Relaxed structures: P3112 V6C5(0001) on Fm-3m Cu(111)

1 cell of V6C5(0001) on 4 of Cu(111), with [1-210] along [10-1]; the film is strained by −0.5% and −0.5% in the plane and +0.5% along its normal. The learned potential PET-MAD placed the film on the substrate, for up to three pairs of terminations. DFT then relaxed up to 6 Å on each side of the interface, with the rest of the substrate held and the rest of the film rigid, and the same atoms of each slab alone.

The interface (15 C, 24 Cu and 18 V atoms), relaxed in r2SCAN+rVV10:
57
Lattice="5.0479 0 0 -2.5239 4.3716 0 0 0 40.32" pbc="T T F"
Cu 1.262 0.724 7.431
Cu 3.787 0.724 7.431
Cu 0.001 2.909 7.431
Cu 2.525 2.909 7.431
Cu 0 1.452 9.458
Cu 2.524 1.452 9.458
Cu -1.262 3.638 9.458
Cu 1.262 3.638 9.458
Cu 0.005 0.002 11.491
Cu 2.529 0.002 11.491
Cu -1.257 2.188 11.491
Cu 1.267 2.188 11.491
Cu 3.811 0.728 13.538
Cu 0.013 2.916 13.533
Cu 2.541 2.904 13.533
Cu 1.281 0.727 13.554
Cu 2.572 1.44 15.612
Cu 0.033 1.487 15.606
Cu -1.263 3.621 15.595
Cu 1.292 3.634 15.573
Cu 4.984 0.04 17.618
Cu 0.034 4.266 17.606
Cu 1.376 2.237 17.68
Cu -1.226 2.179 17.794
C 1.28 0.685 18.857
V 2.875 0.703 20.043
V -2.041 3.645 20.043
V 0.442 2.057 20.129
C 4.643 0.674 21.172
C 2.098 2.132 21.172
C -0.407 3.587 21.165
V 3.675 2.125 22.328
V 1.328 3.683 22.32
V 1.331 0.561 22.362
C 2.963 0.666 23.568
C 2.955 3.585 23.57
V 2.254 2.115 24.777
V -0.481 3.7 24.789
V 4.57 0.561 24.867
C 1.249 0.665 25.963
C 3.807 2.116 25.962
C 1.265 3.575 25.96
V 2.806 0.667 27.136
V 0.48 2.222 27.06
V 3.005 3.447 27.147
C 2.096 2.104 28.358
C -0.427 3.566 28.355
V 1.203 3.475 29.516
V 1.366 0.664 29.596
V 3.738 2.211 29.598
C 2.946 0.664 30.754
C 0.424 2.125 30.765
C 2.947 3.58 30.752
V 4.575 0.573 31.773
V 2.045 2.244 31.868
V -0.288 3.585 31.87
C 1.287 3.61 32.969

The strained slab of P3112 V6C5(0001) alone (15 C and 18 V atoms), relaxed in r2SCAN+rVV10:
33
Lattice="5.0479 0 0 -2.5239 4.3716 0 0 0 28" pbc="T T F"
C 1.276 0.685 6.998
V 2.843 0.685 8.07
V -2.042 3.705 8.072
V 0.49 2.057 8.167
C -0.393 0.688 9.204
C 2.114 2.132 9.197
C -0.409 3.601 9.195
V 1.338 0.575 10.418
V 3.688 2.135 10.367
V 1.337 3.692 10.383
C 2.973 0.677 11.61
C 2.965 3.596 11.611
V 2.263 2.126 12.816
V -0.473 3.71 12.828
V 4.578 0.572 12.906
C 1.258 0.676 14.002
C 3.816 2.127 14.001
C 1.273 3.585 14
V 0.489 2.233 15.099
V 2.814 0.678 15.175
V 3.013 3.457 15.186
C 2.105 2.115 16.397
C -0.418 3.577 16.393
V 1.375 0.675 17.635
V 3.746 2.221 17.637
V 1.211 3.486 17.555
C 2.955 0.674 18.793
C 0.433 2.136 18.804
C 2.956 3.591 18.791
V 4.584 0.583 19.812
V 2.054 2.255 19.907
V -0.279 3.595 19.909
C 1.296 3.62 21.008
